Relaxed structures from a DFT study of Mn at the Σ9 (114)[1-10] symmetric tilt grain boundary in fcc Rh

They can include metastable forms and reference structures, such as a clean host or a free molecule. Learned potentials proposed many of the starting structures, and made any amorphous part.

A slab (MnRh215, net moment 0.2 μB), relaxed in r2SCAN with the first 32 atoms held:
216
Lattice="10.7498 0 0 5.3749 11.4019 0 0 0 37.09" pbc="T T F"
Rh 3.36 7.096 17.914
Rh 6.048 7.096 17.914
Rh 8.735 7.096 17.914
Rh 11.423 7.096 17.914
Rh 2.017 0.627 18.522
Rh 4.704 0.627 18.522
Rh 7.391 0.627 18.522
Rh 10.079 0.627 18.522
Rh 4.704 5.004 19.015
Rh 7.391 5.004 19.015
Rh 10.079 5.004 19.015
Rh 12.767 5.004 19.015
Rh 4.704 8.548 19.587
Rh 7.391 8.548 19.587
Rh 10.079 8.548 19.587
Rh 12.767 8.548 19.587
Rh 3.36 2.859 19.709
Rh 6.048 2.859 19.709
Rh 8.735 2.859 19.709
Rh 11.423 2.859 19.709
Rh 6.048 10.693 20.263
Rh 8.735 10.693 20.263
Rh 11.423 10.693 20.263
Rh 14.11 10.693 20.263
Rh 3.36 6.315 20.772
Rh 6.048 6.315 20.772
Rh 8.735 6.315 20.772
Rh 11.423 6.315 20.772
Rh 2.017 1.376 21.355
Rh 4.704 1.376 21.355
Rh 7.391 1.376 21.355
Rh 10.079 1.376 21.355
Rh 3.343 5.899 6.518
Rh 6.043 5.931 6.494
Rh 8.741 5.932 6.494
Rh 11.441 5.898 6.518
Rh 3.354 3.241 7.372
Rh 6.052 3.244 7.38
Rh 8.731 3.243 7.38
Rh 11.429 3.241 7.372
Rh 4.695 7.874 7.699
Rh 7.391 7.873 7.694
Rh 10.088 7.874 7.699
Rh 12.766 7.865 7.702
Rh 2.017 0.89 7.949
Rh 4.702 0.894 7.96
Rh 7.392 0.886 7.954
Rh 10.081 0.894 7.96
Rh 4.706 5.336 8.587
Rh 7.392 5.323 8.578
Rh 10.078 5.336 8.587
Mn 12.767 5.311 8.584
Rh 6.046 9.91 8.892
Rh 8.738 9.91 8.892
Rh 11.422 9.922 8.884
Rh 14.112 9.922 8.884
Rh 2.017 2.848 9.563
Rh 4.698 2.864 9.575
Rh 7.392 2.855 9.575
Rh 10.086 2.864 9.575
Rh 6.049 7.316 9.902
Rh 8.735 7.316 9.902
Rh 11.426 7.321 9.893
Rh 14.108 7.321 9.893
Rh 2.017 0.296 10.411
Rh 4.705 0.311 10.414
Rh 7.392 0.307 10.414
Rh 10.079 0.311 10.414
Rh 3.36 4.778 10.805
Rh 6.048 4.775 10.815
Rh 8.736 4.775 10.815
Rh 11.423 4.778 10.805
Rh 4.71 9.218 11.227
Rh 7.393 9.213 11.215
Rh 10.075 9.217 11.227
Rh 12.767 9.212 11.211
Rh 3.357 2.224 11.749
Rh 11.427 2.224 11.749
Rh 6.045 2.223 11.751
Rh 8.738 2.223 11.751
Rh 4.702 6.692 12.118
Rh 7.392 6.691 12.118
Rh 10.081 6.692 12.118
Rh 12.767 6.688 12.111
Rh 6.046 11.079 12.633
Rh 8.738 11.079 12.633
Rh 11.424 11.082 12.634
Rh 14.109 11.082 12.634
Rh 2.017 4.148 13.038
Rh 4.706 4.148 13.043
Rh 7.392 4.147 13.042
Rh 10.078 4.148 13.043
Rh 6.05 8.591 13.507
Rh 8.735 8.591 13.507
Rh 11.424 8.592 13.501
Rh 14.11 8.592 13.501
Rh 2.017 1.558 13.97
Rh 4.703 1.556 13.976
Rh 7.392 1.559 13.973
Rh 10.08 1.556 13.976
Rh 3.36 6.081 14.35
Rh 11.423 6.08 14.35
Rh 6.049 6.082 14.352
Rh 8.734 6.082 14.352
Rh 7.393 10.461 14.944
Rh 10.081 10.46 14.946
Rh 12.767 10.46 14.943
Rh 15.454 10.46 14.945
Rh 3.36 3.476 15.218
Rh 6.045 3.478 15.214
Rh 8.738 3.478 15.214
Rh 11.423 3.476 15.218
Rh 4.703 7.988 15.783
Rh 7.391 7.99 15.784
Rh 10.079 7.988 15.783
Rh 12.766 7.989 15.782
Rh 0.674 0.943 16.233
Rh 3.36 0.944 16.233
Rh 6.048 0.944 16.234
Rh 8.735 0.944 16.234
Rh 4.703 5.369 16.479
Rh 7.391 5.369 16.479
Rh 10.079 5.369 16.479
Rh 12.766 5.369 16.478
Rh 2.017 2.934 17.416
Rh 4.705 2.935 17.414
Rh 7.392 2.934 17.412
Rh 10.078 2.935 17.414
Rh 6.047 9.838 17.383
Rh 8.735 9.838 17.383
Rh 11.423 9.837 17.381
Rh 14.109 9.837 17.381
Rh 2.016 4.139 21.918
Rh 4.703 4.139 21.917
Rh 7.391 4.139 21.919
Rh 10.078 4.139 21.917
Rh 6.048 8.629 21.876
Rh 8.735 8.629 21.876
Rh 11.423 8.629 21.876
Rh 14.11 8.629 21.876
Rh 6.047 11.062 22.809
Rh 8.735 11.062 22.809
Rh 11.422 11.062 22.809
Rh 14.109 11.062 22.809
Rh 4.704 6.648 23.067
Rh 7.391 6.648 23.067
Rh 10.079 6.648 23.067
Rh 12.766 6.648 23.067
Rh 3.36 2.279 23.474
Rh 6.048 2.279 23.474
Rh 8.735 2.279 23.473
Rh 11.422 2.279 23.473
Rh 4.704 9.17 24.077
Rh 7.391 9.17 24.077
Rh 10.079 9.17 24.077
Rh 12.766 9.17 24.077
Rh 3.361 4.753 24.35
Rh 6.048 4.753 24.35
Rh 8.735 4.753 24.35
Rh 11.423 4.753 24.35
Rh 2.016 0.363 24.935
Rh 4.704 0.363 24.935
Rh 7.391 0.363 24.935
Rh 10.079 0.363 24.935
Rh 6.048 7.27 25.341
Rh 8.735 7.27 25.341
Rh 11.422 7.27 25.341
Rh 14.11 7.27 25.341
Rh 2.016 2.875 25.753
Rh 4.704 2.875 25.753
Rh 7.391 2.875 25.753
Rh 10.079 2.875 25.753
Rh 6.047 9.843 26.273
Rh 8.735 9.843 26.273
Rh 11.422 9.843 26.273
Rh 14.11 9.843 26.273
Rh 4.704 5.375 26.63
Rh 7.391 5.375 26.63
Rh 10.078 5.375 26.63
Rh 12.766 5.375 26.63
Rh 0.673 0.959 27.148
Rh 3.36 0.959 27.148
Rh 6.048 0.959 27.148
Rh 8.735 0.959 27.148
Rh 4.703 7.888 27.569
Rh 7.39 7.888 27.569
Rh 10.078 7.888 27.569
Rh 12.765 7.888 27.569
Rh 3.36 3.464 27.984
Rh 6.047 3.464 27.984
Rh 8.735 3.464 27.984
Rh 11.422 3.464 27.984
Rh 7.392 10.46 28.475
Rh 10.079 10.46 28.474
Rh 12.767 10.46 28.474
Rh 15.454 10.46 28.474
Rh 3.36 6.038 28.925
Rh 6.048 6.038 28.926
Rh 8.735 6.038 28.925
Rh 11.423 6.038 28.925
Rh 2.017 1.624 29.428
Rh 4.705 1.624 29.428
Rh 7.392 1.624 29.428
Rh 10.079 1.624 29.428
Rh 6.048 8.568 29.725
Rh 8.736 8.568 29.725
Rh 11.423 8.568 29.725
Rh 14.11 8.568 29.725
Rh 2.017 4.142 30.102
Rh 4.704 4.142 30.102
Rh 7.391 4.142 30.102
Rh 10.079 4.142 30.102
Rh 6.048 11.108 30.59
Rh 8.735 11.108 30.59
Rh 11.423 11.108 30.59
Rh 14.11 11.108 30.59

A slab (MnRh215, net moment 6.2 μB), relaxed in r2SCAN with the first 32 atoms held:
216
Lattice="10.7498 0 0 5.3749 11.4019 0 0 0 37.09" pbc="T T F"
Rh 3.36 7.096 17.914
Rh 6.048 7.096 17.914
Rh 8.735 7.096 17.914
Rh 11.423 7.096 17.914
Rh 2.017 0.627 18.522
Rh 4.704 0.627 18.522
Rh 7.391 0.627 18.522
Rh 10.079 0.627 18.522
Rh 4.704 5.004 19.015
Rh 7.391 5.004 19.015
Rh 10.079 5.004 19.015
Rh 12.767 5.004 19.015
Rh 4.704 8.548 19.587
Rh 7.391 8.548 19.587
Rh 10.079 8.548 19.587
Rh 12.767 8.548 19.587
Rh 3.36 2.859 19.709
Rh 6.048 2.859 19.709
Rh 8.735 2.859 19.709
Rh 11.423 2.859 19.709
Rh 6.048 10.693 20.263
Rh 8.735 10.693 20.263
Rh 11.423 10.693 20.263
Rh 14.11 10.693 20.263
Rh 3.36 6.315 20.772
Rh 6.048 6.315 20.772
Rh 8.735 6.315 20.772
Rh 11.423 6.315 20.772
Rh 2.017 1.376 21.355
Rh 4.704 1.376 21.355
Rh 7.391 1.376 21.355
Rh 10.079 1.376 21.355
Rh 3.361 5.947 6.498
Rh 6.049 5.947 6.498
Rh 8.736 5.947 6.498
Rh 11.423 5.947 6.498
Rh 3.361 3.239 7.383
Rh 6.048 3.239 7.383
Rh 8.736 3.239 7.383
Rh 11.423 3.239 7.383
Rh 4.704 7.884 7.696
Rh 7.392 7.884 7.696
Rh 10.079 7.885 7.696
Rh 12.766 7.884 7.696
Rh 2.018 0.885 7.955
Rh 4.706 0.885 7.955
Rh 7.393 0.885 7.955
Rh 10.08 0.885 7.955
Rh 4.705 5.326 8.582
Rh 7.392 5.326 8.581
Rh 10.08 5.326 8.582
Rh 12.767 5.326 8.581
Rh 6.049 9.922 8.886
Rh 8.736 9.922 8.886
Rh 11.424 9.922 8.886
Rh 14.111 9.922 8.886
Rh 2.017 2.854 9.573
Rh 4.705 2.854 9.573
Rh 7.392 2.854 9.573
Rh 10.08 2.854 9.573
Rh 6.049 7.319 9.898
Rh 8.736 7.319 9.898
Rh 11.424 7.319 9.898
Rh 14.111 7.318 9.898
Rh 2.017 0.31 10.415
Rh 4.704 0.31 10.415
Rh 7.392 0.31 10.415
Rh 10.079 0.31 10.415
Rh 3.361 4.776 10.811
Rh 6.048 4.776 10.811
Rh 8.736 4.776 10.811
Rh 11.423 4.776 10.811
Rh 4.705 9.212 11.216
Rh 7.393 9.212 11.216
Rh 10.08 9.212 11.216
Rh 12.768 9.212 11.216
Rh 3.361 2.223 11.752
Rh 6.048 2.223 11.752
Rh 8.736 2.223 11.752
Rh 11.423 2.223 11.752
Rh 4.705 6.691 12.119
Rh 7.392 6.691 12.119
Rh 10.079 6.691 12.119
Rh 12.767 6.691 12.119
Rh 6.048 11.081 12.632
Rh 8.736 11.081 12.632
Rh 11.423 11.081 12.633
Rh 14.11 11.08 12.633
Rh 2.017 4.149 13.04
Rh 4.705 4.149 13.04
Rh 7.392 4.149 13.04
Rh 10.08 4.149 13.04
Rh 6.049 8.592 13.503
Rh 8.736 8.592 13.503
Rh 11.423 8.592 13.503
Rh 14.111 8.592 13.503
Rh 2.017 1.558 13.975
Rh 4.704 1.558 13.975
Rh 7.392 1.558 13.975
Rh 10.079 1.558 13.975
Rh 3.36 6.081 14.351
Rh 6.048 6.081 14.351
Rh 8.735 6.081 14.351
Rh 11.422 6.081 14.351
Rh 7.393 10.46 14.944
Rh 10.08 10.46 14.944
Rh 12.768 10.46 14.944
Rh 15.455 10.46 14.944
Rh 3.361 3.476 15.217
Rh 6.048 3.476 15.217
Rh 8.736 3.476 15.217
Rh 11.423 3.476 15.217
Rh 4.704 7.989 15.782
Rh 7.392 7.989 15.783
Rh 10.079 7.989 15.782
Rh 12.766 7.989 15.782
Rh 0.673 0.943 16.234
Rh 3.361 0.944 16.233
Rh 6.048 0.943 16.233
Rh 8.735 0.943 16.234
Rh 4.704 5.369 16.478
Rh 7.391 5.368 16.478
Rh 10.079 5.369 16.478
Rh 12.766 5.369 16.478
Rh 2.017 2.935 17.415
Rh 4.705 2.935 17.415
Rh 7.392 2.935 17.415
Rh 10.08 2.935 17.415
Rh 6.047 9.837 17.382
Rh 8.735 9.837 17.382
Rh 11.422 9.837 17.382
Rh 14.11 9.837 17.383
Rh 2.016 4.142 21.92
Rh 4.704 4.138 21.912
Rh 7.391 4.139 21.919
Rh 10.078 4.138 21.911
Rh 6.046 8.63 21.879
Rh 8.738 8.63 21.879
Rh 11.423 8.629 21.875
Rh 14.11 8.629 21.875
Rh 6.047 11.063 22.81
Rh 8.735 11.063 22.809
Rh 11.424 11.062 22.811
Rh 14.108 11.062 22.811
Rh 4.703 6.646 23.066
Rh 7.391 6.649 23.068
Rh 10.08 6.646 23.066
Rh 12.766 6.647 23.071
Rh 3.359 2.279 23.47
Rh 6.048 2.279 23.475
Rh 8.735 2.278 23.475
Rh 11.423 2.279 23.47
Rh 4.706 9.167 24.073
Rh 7.391 9.169 24.075
Rh 10.076 9.167 24.072
Rh 12.766 9.167 24.079
Rh 3.364 4.75 24.349
Rh 11.42 4.75 24.349
Rh 6.049 4.754 24.348
Rh 8.734 4.754 24.348
Rh 2.016 0.365 24.936
Rh 4.706 0.365 24.938
Rh 7.391 0.359 24.945
Rh 10.076 0.365 24.938
Rh 6.047 7.271 25.341
Rh 8.736 7.271 25.341
Rh 11.423 7.269 25.341
Rh 14.109 7.268 25.342
Rh 4.703 2.881 25.747
Rh 10.08 2.881 25.746
Rh 2.017 2.875 25.751
Rh 7.391 2.874 25.753
Rh 6.049 9.846 26.27
Rh 8.734 9.846 26.27
Rh 11.423 9.845 26.273
Rh 14.109 9.845 26.273
Rh 4.703 5.379 26.632
Rh 7.391 5.375 26.63
Rh 10.079 5.379 26.632
Rh 12.766 5.365 26.625
Rh 0.672 0.959 27.146
Rh 3.361 0.959 27.146
Rh 6.053 0.956 27.159
Rh 8.73 0.956 27.159
Rh 4.695 7.897 27.567
Rh 7.391 7.893 27.564
Rh 10.086 7.897 27.567
Rh 12.765 7.895 27.568
Rh 3.361 3.462 27.981
Rh 6.048 3.465 27.981
Rh 8.734 3.465 27.981
Rh 11.421 3.462 27.981
Mn 12.767 10.445 28.475
Rh 7.392 10.459 28.48
Rh 10.082 10.463 28.475
Rh 15.452 10.463 28.475
Rh 3.358 6.04 28.921
Rh 6.046 6.045 28.925
Rh 8.737 6.046 28.926
Rh 11.425 6.039 28.921
Rh 2.017 1.622 29.424
Rh 4.707 1.621 29.418
Rh 7.392 1.612 29.446
Rh 10.077 1.621 29.418
Rh 6.047 8.569 29.726
Rh 8.737 8.569 29.726
Rh 11.434 8.581 29.72
Rh 14.1 8.581 29.72
Rh 2.017 4.144 30.099
Rh 4.705 4.146 30.097
Rh 10.078 4.146 30.097
Rh 7.391 4.155 30.091
Rh 6.047 11.102 30.593
Rh 8.737 11.102 30.593
Rh 11.434 11.095 30.573
Rh 14.099 11.096 30.573

A slab (MnRh215, net moment 0.3 μB), relaxed in r2SCAN with the first 32 atoms held:
216
Lattice="10.7498 0 0 5.3749 11.4019 0 0 0 37.09" pbc="T T F"
Rh 3.36 7.096 17.914
Rh 6.048 7.096 17.914
Rh 8.735 7.096 17.914
Rh 11.423 7.096 17.914
Rh 2.017 0.627 18.522
Rh 4.704 0.627 18.522
Rh 7.391 0.627 18.522
Rh 10.079 0.627 18.522
Rh 4.704 5.004 19.015
Rh 7.391 5.004 19.015
Rh 10.079 5.004 19.015
Rh 12.767 5.004 19.015
Rh 4.704 8.548 19.587
Rh 7.391 8.548 19.587
Rh 10.079 8.548 19.587
Rh 12.767 8.548 19.587
Rh 3.36 2.859 19.709
Rh 6.048 2.859 19.709
Rh 8.735 2.859 19.709
Rh 11.423 2.859 19.709
Rh 6.048 10.693 20.263
Rh 8.735 10.693 20.263
Rh 11.423 10.693 20.263
Rh 14.11 10.693 20.263
Rh 3.36 6.315 20.772
Rh 6.048 6.315 20.772
Rh 8.735 6.315 20.772
Rh 11.423 6.315 20.772
Rh 2.017 1.376 21.355
Rh 4.704 1.376 21.355
Rh 7.391 1.376 21.355
Rh 10.079 1.376 21.355
Rh 3.361 5.934 6.497
Rh 6.054 5.934 6.5
Rh 8.736 5.934 6.506
Rh 11.418 5.935 6.5
Rh 3.36 3.232 7.383
Rh 6.043 3.217 7.383
Rh 8.735 3.229 7.384
Rh 11.427 3.217 7.383
Rh 4.702 7.872 7.694
Rh 7.403 7.877 7.711
Rh 10.067 7.877 7.711
Rh 12.768 7.872 7.694
Rh 2.011 0.892 7.952
Rh 4.707 0.893 7.951
Rh 7.393 0.881 7.961
Rh 10.075 0.881 7.961
Rh 4.706 5.321 8.58
Rh 7.398 5.331 8.589
Rh 10.074 5.331 8.588
Rh 12.766 5.321 8.58
Rh 6.054 9.91 8.891
Rh 8.736 9.931 8.878
Rh 11.419 9.91 8.891
Rh 14.111 9.912 8.891
Rh 2.017 2.859 9.578
Rh 4.705 2.86 9.578
Rh 7.391 2.857 9.575
Rh 10.081 2.857 9.575
Rh 6.045 7.322 9.896
Mn 8.736 7.315 9.877
Rh 11.428 7.323 9.896
Rh 14.111 7.315 9.897
Rh 2.018 0.311 10.413
Rh 4.705 0.311 10.413
Rh 7.392 0.304 10.417
Rh 10.08 0.305 10.417
Rh 3.361 4.78 10.812
Rh 6.056 4.784 10.811
Rh 8.736 4.771 10.813
Rh 11.416 4.784 10.812
Rh 4.708 9.21 11.22
Rh 7.397 9.209 11.208
Rh 10.075 9.208 11.208
Rh 12.764 9.21 11.22
Rh 3.361 2.218 11.752
Rh 6.05 2.224 11.753
Rh 8.736 2.211 11.755
Rh 11.422 2.224 11.753
Rh 4.705 6.692 12.12
Rh 7.392 6.69 12.12
Rh 10.079 6.69 12.12
Rh 12.766 6.692 12.12
Rh 6.045 11.086 12.639
Rh 8.736 11.078 12.628
Rh 11.426 11.086 12.639
Rh 14.111 11.082 12.634
Rh 2.016 4.149 13.04
Rh 4.706 4.149 13.04
Rh 7.394 4.149 13.04
Rh 10.078 4.149 13.04
Rh 6.049 8.593 13.5
Rh 8.736 8.586 13.488
Rh 11.423 8.593 13.5
Rh 14.111 8.593 13.5
Rh 2.019 1.559 13.976
Rh 4.703 1.559 13.976
Rh 7.388 1.554 13.976
Rh 10.083 1.554 13.976
Rh 8.735 6.079 14.35
Rh 3.36 6.08 14.353
Rh 6.043 6.079 14.355
Rh 11.427 6.079 14.355
Rh 7.393 10.459 14.941
Rh 10.079 10.458 14.941
Rh 12.768 10.459 14.947
Rh 15.454 10.459 14.948
Rh 3.361 3.476 15.217
Rh 6.049 3.474 15.218
Rh 8.736 3.474 15.213
Rh 11.423 3.474 15.218
Rh 4.704 7.99 15.784
Rh 7.392 7.988 15.78
Rh 10.078 7.988 15.78
Rh 12.767 7.991 15.783
Rh 0.674 0.942 16.236
Rh 3.361 0.942 16.233
Rh 6.047 0.942 16.235
Rh 8.736 0.944 16.234
Rh 4.706 5.371 16.475
Rh 7.392 5.367 16.48
Rh 10.078 5.367 16.48
Rh 12.764 5.371 16.475
Rh 2.018 2.935 17.415
Rh 4.704 2.935 17.415
Rh 7.392 2.934 17.415
Rh 10.08 2.934 17.415
Rh 6.048 9.836 17.381
Rh 8.735 9.836 17.381
Rh 11.422 9.836 17.382
Rh 14.11 9.838 17.384
Rh 2.016 4.139 21.918
Rh 4.703 4.139 21.918
Rh 7.391 4.139 21.918
Rh 10.078 4.139 21.918
Rh 6.048 8.629 21.876
Rh 8.735 8.629 21.876
Rh 11.423 8.629 21.875
Rh 14.11 8.628 21.876
Rh 6.047 11.061 22.809
Rh 8.735 11.061 22.809
Rh 11.422 11.061 22.809
Rh 14.109 11.062 22.809
Rh 4.704 6.648 23.067
Rh 7.391 6.648 23.067
Rh 10.079 6.648 23.067
Rh 12.766 6.648 23.067
Rh 3.36 2.279 23.474
Rh 6.048 2.279 23.474
Rh 8.735 2.279 23.474
Rh 11.422 2.279 23.474
Rh 4.704 9.17 24.077
Rh 7.391 9.169 24.077
Rh 10.079 9.169 24.077
Rh 12.766 9.17 24.077
Rh 3.361 4.753 24.35
Rh 6.048 4.753 24.35
Rh 8.735 4.753 24.35
Rh 11.423 4.753 24.35
Rh 2.016 0.363 24.935
Rh 4.704 0.363 24.935
Rh 7.391 0.363 24.935
Rh 10.079 0.363 24.935
Rh 6.048 7.27 25.341
Rh 8.735 7.27 25.341
Rh 11.422 7.27 25.341
Rh 14.11 7.27 25.341
Rh 2.016 2.875 25.753
Rh 4.704 2.875 25.753
Rh 7.391 2.875 25.753
Rh 10.079 2.875 25.753
Rh 6.048 9.843 26.273
Rh 8.735 9.843 26.273
Rh 11.422 9.843 26.273
Rh 14.11 9.843 26.273
Rh 4.704 5.375 26.63
Rh 7.391 5.375 26.63
Rh 10.078 5.375 26.63
Rh 12.766 5.375 26.63
Rh 0.673 0.959 27.148
Rh 3.36 0.959 27.148
Rh 6.048 0.959 27.148
Rh 8.735 0.959 27.148
Rh 4.703 7.888 27.569
Rh 7.39 7.888 27.569
Rh 10.078 7.888 27.569
Rh 12.765 7.888 27.569
Rh 3.36 3.464 27.984
Rh 6.047 3.464 27.984
Rh 8.735 3.464 27.984
Rh 11.422 3.464 27.984
Rh 7.392 10.46 28.474
Rh 10.079 10.46 28.474
Rh 12.767 10.46 28.474
Rh 15.454 10.46 28.475
Rh 3.36 6.038 28.925
Rh 6.048 6.038 28.925
Rh 8.735 6.038 28.926
Rh 11.423 6.038 28.925
Rh 2.017 1.624 29.428
Rh 4.705 1.624 29.428
Rh 7.392 1.624 29.428
Rh 10.08 1.624 29.428
Rh 6.048 8.568 29.725
Rh 8.736 8.568 29.725
Rh 11.423 8.568 29.725
Rh 14.11 8.568 29.725
Rh 2.017 4.142 30.102
Rh 4.704 4.142 30.102
Rh 7.392 4.142 30.102
Rh 10.079 4.142 30.102
Rh 6.048 11.108 30.59
Rh 8.735 11.108 30.59
Rh 11.423 11.108 30.59
Rh 14.11 11.108 30.59

A slab (MnRh215, net moment 1.1 μB), relaxed in r2SCAN with the first 32 atoms held:
216
Lattice="10.7498 0 0 5.3749 11.4019 0 0 0 37.09" pbc="T T F"
Rh 3.36 7.096 17.914
Rh 6.048 7.096 17.914
Rh 8.735 7.096 17.914
Rh 11.423 7.096 17.914
Rh 2.017 0.627 18.522
Rh 4.704 0.627 18.522
Rh 7.391 0.627 18.522
Rh 10.079 0.627 18.522
Rh 4.704 5.004 19.015
Rh 7.391 5.004 19.015
Rh 10.079 5.004 19.015
Rh 12.767 5.004 19.015
Rh 4.704 8.548 19.587
Rh 7.391 8.548 19.587
Rh 10.079 8.548 19.587
Rh 12.767 8.548 19.587
Rh 3.36 2.859 19.709
Rh 6.048 2.859 19.709
Rh 8.735 2.859 19.709
Rh 11.423 2.859 19.709
Rh 6.048 10.693 20.263
Rh 8.735 10.693 20.263
Rh 11.423 10.693 20.263
Rh 14.11 10.693 20.263
Rh 3.36 6.315 20.772
Rh 6.048 6.315 20.772
Rh 8.735 6.315 20.772
Rh 11.423 6.315 20.772
Rh 2.017 1.376 21.355
Rh 4.704 1.376 21.355
Rh 7.391 1.376 21.355
Rh 10.079 1.376 21.355
Mn 11.423 5.896 6.409
Rh 3.401 5.971 6.487
Rh 6.049 5.967 6.503
Rh 8.697 5.97 6.487
Rh 11.423 3.2 7.397
Rh 3.361 3.253 7.387
Rh 6.048 3.254 7.391
Rh 8.736 3.253 7.387
Rh 4.697 7.899 7.703
Rh 7.4 7.899 7.703
Rh 10.08 7.901 7.703
Rh 12.767 7.901 7.703
Rh 2.025 0.876 7.959
Rh 4.707 0.887 7.964
Rh 7.388 0.887 7.964
Rh 10.07 0.876 7.959
Rh 4.696 5.331 8.587
Rh 7.401 5.331 8.587
Rh 10.091 5.328 8.553
Rh 12.756 5.328 8.553
Rh 6.049 9.936 8.89
Rh 8.733 9.941 8.899
Rh 11.423 9.915 8.88
Rh 14.115 9.941 8.899
Rh 2.02 2.859 9.573
Rh 4.705 2.857 9.579
Rh 7.392 2.857 9.579
Rh 10.077 2.859 9.573
Rh 6.049 7.319 9.898
Rh 8.739 7.313 9.897
Rh 11.424 7.31 9.878
Rh 14.109 7.313 9.897
Rh 2.02 0.307 10.419
Rh 4.708 0.313 10.424
Rh 7.389 0.313 10.425
Rh 10.077 0.308 10.419
Rh 3.366 4.773 10.826
Rh 6.048 4.779 10.812
Rh 8.73 4.773 10.825
Rh 11.423 4.779 10.802
Rh 4.705 9.21 11.22
Rh 7.393 9.21 11.22
Rh 10.081 9.21 11.216
Rh 12.767 9.21 11.216
Rh 11.423 2.226 11.748
Rh 3.359 2.222 11.755
Rh 6.048 2.222 11.758
Rh 8.738 2.221 11.755
Rh 4.703 6.696 12.121
Rh 7.394 6.696 12.121
Rh 10.082 6.691 12.117
Rh 12.764 6.691 12.117
Rh 6.048 11.082 12.634
Rh 8.737 11.079 12.638
Rh 11.423 11.079 12.637
Rh 14.11 11.079 12.638
Rh 2.015 4.15 13.041
Rh 4.702 4.153 13.037
Rh 7.396 4.153 13.037
Rh 10.082 4.15 13.041
Rh 6.049 8.593 13.508
Rh 8.737 8.592 13.504
Rh 11.423 8.593 13.505
Rh 14.11 8.592 13.504
Rh 2.016 1.558 13.975
Rh 4.704 1.558 13.977
Rh 7.393 1.558 13.977
Rh 10.08 1.558 13.975
Rh 3.36 6.082 14.352
Rh 6.048 6.081 14.352
Rh 8.736 6.082 14.352
Rh 11.423 6.082 14.352
Rh 7.393 10.461 14.947
Rh 10.08 10.461 14.947
Rh 12.767 10.461 14.947
Rh 15.455 10.461 14.947
Rh 3.361 3.476 15.217
Rh 6.048 3.48 15.211
Rh 8.736 3.477 15.217
Rh 11.423 3.476 15.217
Rh 4.704 7.989 15.784
Rh 7.392 7.989 15.784
Rh 10.079 7.99 15.784
Rh 12.766 7.99 15.784
Rh 0.673 0.945 16.234
Rh 3.361 0.944 16.235
Rh 6.048 0.946 16.235
Rh 8.735 0.945 16.235
Rh 4.704 5.369 16.478
Rh 7.391 5.369 16.478
Rh 10.079 5.369 16.478
Rh 12.766 5.369 16.478
Rh 2.017 2.935 17.416
Rh 4.704 2.936 17.416
Rh 7.393 2.936 17.415
Rh 10.079 2.935 17.416
Rh 6.047 9.838 17.383
Rh 8.735 9.838 17.386
Rh 11.422 9.839 17.382
Rh 14.11 9.837 17.385
Rh 2.016 4.138 21.917
Rh 4.703 4.139 21.918
Rh 7.391 4.139 21.918
Rh 10.078 4.138 21.917
Rh 6.048 8.629 21.876
Rh 8.735 8.629 21.876
Rh 11.423 8.628 21.876
Rh 14.11 8.629 21.876
Rh 6.047 11.061 22.809
Rh 8.735 11.061 22.809
Rh 11.422 11.061 22.809
Rh 14.109 11.061 22.809
Rh 4.704 6.648 23.068
Rh 7.391 6.648 23.068
Rh 10.079 6.647 23.067
Rh 12.766 6.647 23.068
Rh 3.36 2.279 23.474
Rh 6.048 2.279 23.474
Rh 8.735 2.279 23.474
Rh 11.422 2.278 23.474
Rh 4.704 9.169 24.077
Rh 7.391 9.169 24.077
Rh 10.079 9.169 24.077
Rh 12.766 9.169 24.077
Rh 3.361 4.753 24.351
Rh 6.048 4.753 24.351
Rh 8.736 4.753 24.351
Rh 11.423 4.753 24.351
Rh 2.016 0.362 24.935
Rh 4.704 0.362 24.935
Rh 7.391 0.362 24.935
Rh 10.079 0.362 24.935
Rh 6.048 7.27 25.341
Rh 8.735 7.27 25.341
Rh 11.422 7.27 25.341
Rh 14.11 7.27 25.341
Rh 2.016 2.874 25.753
Rh 4.704 2.874 25.753
Rh 7.391 2.874 25.753
Rh 10.079 2.874 25.753
Rh 6.047 9.842 26.273
Rh 8.735 9.842 26.273
Rh 11.422 9.842 26.273
Rh 14.11 9.842 26.273
Rh 4.704 5.375 26.631
Rh 7.391 5.375 26.631
Rh 10.079 5.375 26.631
Rh 12.766 5.375 26.631
Rh 0.673 0.958 27.149
Rh 3.36 0.958 27.149
Rh 6.048 0.958 27.149
Rh 8.735 0.958 27.149
Rh 4.703 7.887 27.57
Rh 7.39 7.887 27.57
Rh 10.078 7.887 27.57
Rh 12.765 7.887 27.57
Rh 3.36 3.463 27.985
Rh 6.047 3.463 27.985
Rh 8.735 3.463 27.985
Rh 11.422 3.463 27.985
Rh 7.392 10.46 28.475
Rh 10.079 10.46 28.475
Rh 12.767 10.46 28.475
Rh 15.454 10.46 28.475
Rh 3.36 6.037 28.926
Rh 6.048 6.037 28.926
Rh 8.735 6.037 28.926
Rh 11.423 6.037 28.926
Rh 2.017 1.623 29.428
Rh 4.705 1.623 29.428
Rh 7.392 1.623 29.428
Rh 10.08 1.623 29.428
Rh 6.048 8.568 29.726
Rh 8.736 8.568 29.726
Rh 11.423 8.568 29.726
Rh 14.11 8.568 29.726
Rh 2.017 4.142 30.103
Rh 4.704 4.142 30.103
Rh 7.391 4.142 30.103
Rh 10.079 4.142 30.103
Rh 6.048 11.107 30.59
Rh 8.735 11.107 30.59
Rh 11.423 11.107 30.59
Rh 14.11 11.107 30.59
